Relaxed surfaces of PtCd23Se24 (C2/m)

Miller indices refer to the conventional cell with roughly a = 18.2 Å, b = 12.0 Å, c = 14.2 Å, beta = 132.7°. A slab's termination, or an adsorbate's site, needn't be the most stable one. Unless it was free, the lattice is the bulk crystal's, which may come from another functional.

A (20-1) slab (46 Cd, 2 Pt and 48 Se atoms), relaxed in r2SCAN with the first 50 atoms held:
96
Lattice="12.0436 0 0 -6.0218 10.4306 0 0 0 32.2362" pbc="T T F"
Cd 4.086 2.987 11.325
Cd 7.958 2.987 11.325
Se -1.945 5.017 11.907
Se 1.945 5.017 11.907
Cd 0 7.018 12.14
Cd 4.092 6.888 12.247
Cd 7.951 6.888 12.247
Se 6.022 9.02 12.715
Se -1.732 9.186 12.78
Se 1.732 9.186 12.78
Cd 2.028 0.422 13.378
Pt 6.022 0.422 13.378
Cd 10.015 0.422 13.378
Se 4.29 2.089 13.975
Se 7.754 2.089 13.975
Se 0 2.254 14.04
Cd -1.93 4.387 14.508
Cd 1.93 4.387 14.508
Cd 6.022 4.257 14.615
Se 4.077 6.257 14.848
Se 7.967 6.257 14.848
Se 0 6.399 15.304
Cd -1.936 8.288 15.43
Cd 1.936 8.288 15.43
Cd 6.022 8.128 15.645
Se -3.927 9.913 16.118
Se 3.927 9.913 16.118
Cd 0 1.661 16.636
Se 0 10.059 16.591
Cd 4.02 1.548 16.778
Cd 8.024 1.548 16.778
Se 2.136 3.576 17.039
Se 9.907 3.576 17.039
Se 6.022 3.588 17.335
Cd 0 5.426 17.842
Cd 4.012 5.426 17.842
Cd 8.032 5.426 17.842
Se 6.022 7.265 18.348
Se -2.136 7.277 18.644
Se 2.136 7.277 18.644
Cd -4.02 9.305 18.905
Cd 4.02 9.305 18.905
Cd 0 9.192 19.048
Se 0 0.794 19.092
Se 3.927 0.939 19.565
Se 8.116 0.939 19.565
Cd 6.022 2.725 20.038
Cd 1.936 2.565 20.254
Cd 10.108 2.565 20.254
Se 0 4.454 20.379
Se 3.517 0.344 6.824
Se 4.941 4.713 7.097
Se 11.196 0.228 7.268
Se 8.944 4.415 7.384
Cd 1.352 1.532 7.604
Cd 5.002 2.22 7.699
Cd 9.536 2.004 8.184
Se 0.889 4.077 8.279
Cd -1.245 5.66 8.528
Cd 3.01 5.504 8.61
Cd 6.887 5.467 8.658
Cd -2.449 9.522 9.15
Se 7.017 1.445 9.273
Se -0.413 7.875 9.485
Se -4.398 7.786 9.704
Cd 5.627 9.575 9.676
Se 3.616 7.759 9.786
Cd 1.653 9.472 9.982
Se 2.393 1.204 10.611
Se 10.33 1.444 10.817
Cd 0.284 3.164 10.804
Se 5.96 4.788 11.3
Se 4.227 4.57 20.845
Cd 6.065 6.622 20.924
Se 8.005 4.614 21.11
Cd 2.077 6.326 21.105
Cd -1.842 6.445 21.191
Se 4.26 8.671 21.69
Se -0.253 8.797 21.669
Se -4.369 8.759 21.875
Cd 2.045 10.088 22.217
Cd 4.048 0.437 22.256
Pt 5.928 10.356 22.439
Se 1.665 1.566 22.912
Se 10.349 1.82 22.963
Cd 7.814 2.71 22.953
Cd 0.054 3.842 23.228
Cd 4.505 4.393 23.538
Se 1.999 5.592 23.679
Cd 7.808 6.87 23.745
Se 5.547 2.004 23.906
Se -1.738 6.04 23.917
Cd 0.31 7.685 24.225
Cd 4.014 8.035 24.366
Se 1.981 9.553 24.892
Se 5.711 6.233 25.077

A (110) slab (46 Cd, 2 Pt and 48 Se atoms), relaxed in r2SCAN with the first 54 atoms held:
96
Lattice="10.7773 0 0 -2.9562 11.6756 0 0 0 32.6858" pbc="T T F"
Se 2.125 8.141 11.513
Se 9.38 2.028 11.627
Pt 0 0 11.886
Cd 3.911 5.838 11.886
Se -1.559 9.647 12.146
Se 5.697 3.535 12.26
Cd 0.112 6.8 12.634
Cd 6.885 1.053 12.652
Se 1.77 4.427 12.789
Se 5.128 10.284 13.216
Cd 2.882 2.022 13.349
Cd 7.102 8.204 13.289
Se 8.701 5.69 13.704
Se 1.545 11.629 13.771
Cd 3.059 8.986 14.122
Se 0.538 0.732 14.19
Cd 9.903 3.204 14.167
Se 4.512 6.541 14.675
Cd -0.725 10.181 14.842
Cd 6.152 4.336 14.855
Se 0.886 7.906 15.216
Se 7.623 2.03 15.294
Cd 2.268 5.356 15.49
Cd 6.167 11.23 15.615
Se 7.708 8.783 15.815
Se 3.676 2.933 16.103
Cd 5.35 0.683 16.329
Cd -1.577 6.485 16.356
Se 0.097 4.235 16.583
Se 3.886 10.061 16.871
Cd 5.428 7.614 17.071
Cd 1.505 1.812 17.196
Se 6.928 5.138 17.391
Se -0.069 10.938 17.47
Cd 8.398 2.832 17.831
Cd 1.542 8.663 17.844
Se 10.038 0.627 18.011
Cd 4.648 3.964 18.519
Se 3.235 6.436 18.496
Cd -2.242 9.857 18.564
Se -0.728 7.215 18.915
Se 5.85 1.478 18.982
Cd 0.891 5.145 19.337
Cd 4.492 10.639 19.397
Se 6.467 8.559 19.47
Se 2.003 2.741 19.897
Cd 7.665 6.115 20.034
Cd 3.661 0.368 20.052
Se 8.854 3.633 20.426
Se 2.376 9.196 20.54
Cd -0.137 1.33 20.799
Pt 3.773 7.168 20.799
Se 5.17 5.14 21.059
Se -1.308 10.703 21.173
Se 7.86 7.216 7.021
Cd 9.101 4.977 7.652
Se -0.302 2.663 7.812
Cd 5.753 6.32 8.191
Se 3.279 5.561 8.407
Se 0.216 9.736 8.423
Cd 1.415 0.35 8.546
Se 6.837 3.708 8.637
Cd 1.493 7.413 9.022
Cd 8.403 1.461 9.085
Cd -2.034 8.521 9.212
Se 7.182 10.819 9.628
Cd 4.467 3.387 9.664
Se 3.374 11.654 10.011
Se -0.727 5.952 10.075
Cd 0.565 3.44 10.325
Se 2.727 1.656 10.395
Cd 4.748 9.566 10.633
Se 6 7.228 10.929
Cd 0.899 10.624 10.929
Cd 7.733 4.82 11.088
Cd 6.818 2.348 21.598
Cd -0.082 8.219 21.756
Se 5.595 11.616 21.757
Cd 6.847 9.277 22.053
Se 1.046 5.512 22.291
Cd 3.208 3.728 22.361
Se 4.5 1.216 22.61
Se 8.221 7.19 22.675
Cd -0.694 3.781 23.021
Se 4.413 8.024 23.058
Cd 2.851 10.322 23.474
Cd 6.147 5.707 23.601
Cd -0.676 11.43 23.663
Se 7.714 3.46 24.049
Cd 2.358 6.818 24.14
Se 0.494 1.607 24.279
Se 0.601 9.108 24.262
Cd 8.798 0.848 24.495
Se 4.075 4.504 24.874
Cd 5.449 2.191 25.034
Se 3.734 11.627 25.665

A (20-1) slab (46 Cd, 2 Pt and 48 Se atoms), relaxed in r2SCAN with the first 48 atoms held:
96
Lattice="12.0436 0 0 -6.0218 10.4306 0 0 0 31.7803" pbc="T T F"
Se 3.927 0.939 11.451
Se 8.116 0.939 11.451
Cd 6.022 2.725 11.924
Cd 1.936 2.565 12.139
Cd 10.108 2.565 12.139
Se 0 4.454 12.265
Se 4.077 4.595 12.721
Se 7.967 4.595 12.721
Cd 6.022 6.596 12.954
Cd -1.93 6.466 13.061
Cd 1.93 6.466 13.061
Se 0 8.598 13.529
Se -4.29 8.764 13.594
Se 4.29 8.764 13.594
Pt 0 0 14.191
Cd 3.993 0 14.191
Cd 8.05 0 14.191
Se 1.732 1.667 14.789
Se 10.312 1.667 14.789
Se 6.022 1.832 14.854
Cd 4.092 3.965 15.322
Cd 7.951 3.965 15.322
Cd 0 3.835 15.429
Se -1.945 5.835 15.662
Se 1.945 5.835 15.662
Se 6.022 5.977 16.118
Cd -4.086 7.866 16.244
Cd 4.086 7.866 16.244
Cd 0 7.706 16.459
Se -2.095 9.491 16.932
Se 2.095 9.491 16.932
Cd 6.022 1.239 17.45
Se 6.022 9.637 17.405
Cd 2.002 1.125 17.592
Cd 10.041 1.125 17.592
Se 3.885 3.154 17.853
Se 8.158 3.154 17.853
Se 0 3.166 18.149
Cd -2.01 5.004 18.655
Cd 2.01 5.004 18.655
Cd 6.022 5.004 18.655
Se 0 6.843 19.162
Se -3.885 6.855 19.458
Se 3.885 6.855 19.458
Cd -2.002 8.883 19.719
Cd 2.002 8.883 19.719
Se 6.022 0.372 19.906
Cd 6.022 8.77 19.861
Se 0 6.405 7.193
Se -3.659 9.896 7.429
Se 3.659 9.896 7.429
Cd -1.78 8.193 7.749
Cd 1.78 8.193 7.749
Cd 6.022 9.289 8.269
Se 2.353 3.632 8.413
Se 9.691 3.632 8.413
Se 0 10.309 8.449
Cd 3.776 1.45 8.737
Cd 8.267 1.45 8.737
Cd 0 2.681 8.854
Se 6.022 3.609 9.31
Cd 0 5.664 9.754
Cd 4.012 5.239 9.907
Cd 8.031 5.239 9.907
Se 6.022 7.339 10.144
Se -2.191 7.282 10.489
Se 2.191 7.282 10.489
Se 0 0.789 10.678
Cd -4.025 9.305 10.947
Cd 4.025 9.305 10.947
Cd 0 9.356 10.955
Se 2.088 0.542 20.307
Se 9.956 0.542 20.307
Cd 0 2.208 21.128
Cd 4.133 2.061 21.203
Cd 7.911 2.061 21.203
Se 6.022 4.031 21.187
Se -1.93 4.194 21.376
Se 1.93 4.194 21.376
Cd 0 6.132 21.796
Cd 3.994 5.993 22.086
Cd 8.049 5.993 22.086
Se -1.711 8.254 22.435
Se 1.711 8.254 22.435
Se 6.022 8.329 22.531
Cd -3.853 9.896 22.898
Cd 3.853 9.896 22.898
Pt 0 9.896 23.081
Se 4.245 1.097 23.751
Se 7.799 1.097 23.751
Se 0 1.771 23.967
Cd 2.126 3.318 23.973
Cd 9.917 3.318 23.973
Cd 6.022 3.532 24.124
Se 3.912 5.072 24.603
Se 8.132 5.072 24.603

A (111) slab (46 Cd, 2 Pt and 48 Se atoms), relaxed in r2SCAN with the first 37 atoms held:
96
Lattice="10.7773 0 0 1.0919 18.4755 0 0 0 25.4349" pbc="T T F"
Cd 0.719 3.717 10.687
Se 9.176 16.615 10.735
Se 4.145 9.692 10.765
Cd 7.107 15.042 10.902
Se 9.38 1.902 10.992
Cd 1.669 7.861 11.181
Se 4.934 13.567 11.339
Cd 6.885 0.553 11.419
Se 9.898 6.12 11.536
Cd 2.471 11.772 11.652
Cd 7.709 4.631 11.939
Se 10.976 10.094 11.909
Se 5.593 17.526 11.869
Cd 3.323 15.741 12.109
Se 5.697 2.916 12.274
Cd 8.696 8.521 12.33
Se 0.979 14.046 12.286
Cd 2.882 1.066 12.498
Se 1.63 18.005 12.612
Cd 9.476 12.417 12.823
Se 6.051 6.784 12.948
Cd 3.911 5.114 13.057
Se 1.77 3.443 13.167
Cd 10.215 16.286 13.292
Se 7.283 10.697 13.503
Cd 4.939 9.161 13.617
Cd 9.903 1.706 13.785
Se 2.125 7.311 13.841
Se 7.934 14.656 13.828
Cd 5.59 12.962 14.006
Se 7.623 0.134 14.205
Cd 10.889 5.596 14.176
Se 3.32 11.177 14.246
Cd 6.442 16.93 14.463
Se 8.701 4.107 14.579
Cd 0.936 9.674 14.695
Se 3.979 15.135 14.776
Se 5.329 11.336 7.205
Se 10.188 15.089 7.191
Se 0.93 9.039 7.533
Se 10.092 0.416 7.852
Cd 1.115 2.185 7.896
Se 5.895 15.396 7.93
Cd 8.058 13.941 8.014
Cd 8.855 17.132 7.991
Se 6.832 4.445 8.117
Se 10.791 4.601 8.064
Cd 3.179 10.232 8.136
Cd 1.519 6.677 8.247
Se 6.126 0.583 8.441
Cd 8.267 2.286 8.44
Cd 4.351 13.412 8.596
Se 1.853 12.483 9.038
Cd 8.651 6.028 9.089
Cd 5.027 17.685 9.166
Cd 10.515 10.677 9.293
Cd 6.346 10.793 9.548
Se 7.836 8.476 9.64
Se 2.577 16.652 9.573
Se 2.924 1.971 9.669
Cd 5.032 3.479 9.715
Cd 11.291 14.816 9.667
Se 3.284 5.949 10.047
Se 8.491 12.283 10.027
Pt 0.026 0.041 10.235
Cd 5.518 7.411 10.43
Se 9.334 8.35 15.016
Cd 6.516 2.35 15.388
Se 10.501 12.504 15.518
Cd 2.662 17.472 15.565
Se 3.816 0.323 15.688
Se 4.667 4.191 15.688
Pt 7.786 10.083 15.823
Se 11.203 16.216 15.947
Cd 1.956 13.784 15.963
Cd 2.25 3.299 16.076
Cd 8.372 13.906 16.339
Se 0.268 1.592 16.434
Se 5.075 8.29 16.413
Se 6.374 11.989 16.538
Cd 2.736 7.24 16.59
Cd 9.963 18.318 16.741
Cd 6.187 6.024 16.929
Se 0.883 5.458 16.983
Cd 3.85 10.97 17.067
Cd 9.395 3.577 17.174
Cd 10.208 10.714 17.406
Cd 6.705 17.981 17.446
Cd 5.08 14.428 17.545
Cd 9.45 7.221 17.558
Se 1.706 9.503 17.563
Se 7.244 1.455 17.922
Se 7.292 15.574 18.134
Se 8.181 9.453 18.232
Se 3 13.238 18.303
Se 8.013 5.253 18.569

A (021) slab (46 Cd, 2 Pt and 48 Se atoms), relaxed in r2SCAN with the first 37 atoms held:
96
Lattice="12.044 0 0 -0.731 17.8612 0 0 0 24.5725" pbc="T T F"
Se 7.879 5.263 10.41
Se -0.043 14.639 10.544
Cd 4.033 10.054 10.561
Cd 8.855 2.042 10.665
Se 4.587 7.446 10.801
Cd 0.707 12.173 10.919
Se 9.004 17.248 10.875
Cd 5.339 4.445 11.089
Se 1.221 9.572 11.154
Cd 9.337 14.434 11.313
Se 6.026 1.441 11.491
Cd 1.994 6.631 11.531
Se 9.818 11.639 11.632
Cd 5.834 16.694 11.757
Se 2.742 3.919 11.899
Se 6.639 14.158 11.924
Cd 10.664 8.889 11.979
Cd 3.321 1.191 12.169
Se 11.445 6.137 12.441
Se 3.126 15.882 12.404
Cd 7.415 10.929 12.527
Se 0.577 0.542 12.57
Cd -0.026 3.346 12.599
Cd 3.968 13.334 12.83
Cd 8.694 5.462 13.06
Se 8.09 8.266 13.09
Cd 0.522 15.74 13.132
Se 9.267 2.67 13.218
Se 4.811 10.786 13.256
Cd 5.347 7.616 13.491
Se 1.298 12.51 13.736
Cd 9.316 17.779 13.68
Se 5.926 4.888 13.761
Cd 2.103 9.975 13.902
Se 10.163 15.03 14.028
Cd 6.673 2.176 14.128
Se 2.642 7.366 14.169
Se 2.161 14.608 6.72
Se 6.336 6.982 7.007
Se 2.707 9.581 7.138
Cd 2.413 12.126 7.554
Cd 6.98 4.626 7.848
Se 7.853 13.605 7.798
Se 11.524 11.698 7.888
Cd -0.166 14.317 7.879
Se 10.707 16.909 7.865
Se 8.236 2.226 7.962
Cd 3.943 7.334 8.045
Cd 10.757 1.498 8.195
Se 4.637 3.427 8.444
Cd 0.538 9.074 8.473
Cd 8.176 16.085 8.467
Cd 5.815 1.15 8.735
Cd 2.754 16.147 8.739
Se 1.588 6.259 8.783
Cd 9.136 11.53 8.924
Se 5.461 16.47 8.917
Cd 2.125 3.634 9.269
Se 10.116 8.313 9.259
Cd 7.273 7.791 9.366
Cd 5.94 13.101 9.415
Se 2.325 0.512 9.603
Cd 10.705 5.854 9.627
Se 11.506 3.395 9.81
Se 6.831 10.399 9.829
Se 3.454 12.6 10.044
Pt -0.711 17.704 10.21
Cd 10.554 12.391 14.122
Cd 7.053 13.859 14.682
Se 6.612 16.598 14.672
Se 4.006 1.578 14.78
Se 10.916 9.604 14.796
Cd 3.931 16.753 14.813
Cd 3.408 4.284 14.935
Cd 10.818 6.974 14.885
Pt 8.386 9.757 14.984
Se 0.531 3.466 15.318
Cd 1.337 0.988 15.505
Se 6.311 8.842 15.909
Se 8.577 12.065 15.928
Se 1.531 16.384 15.906
Cd 9.954 3.387 15.998
Cd 4.688 10.963 16.035
Se 4.705 13.567 16.081
Cd 2.115 13.707 16.16
Cd 6.695 5.991 16.267
Se 10.191 17.77 16.533
Cd 8.365 0.179 16.588
Se 9.318 5.884 16.625
Cd 0.232 10.97 16.615
Cd 11.065 15.267 16.567
Se 7.524 2.547 16.697
Cd 3.312 7.597 16.767
Se 4.339 5.324 17.272
Se 2.565 9.976 17.35
Se 0.131 13.253 17.825
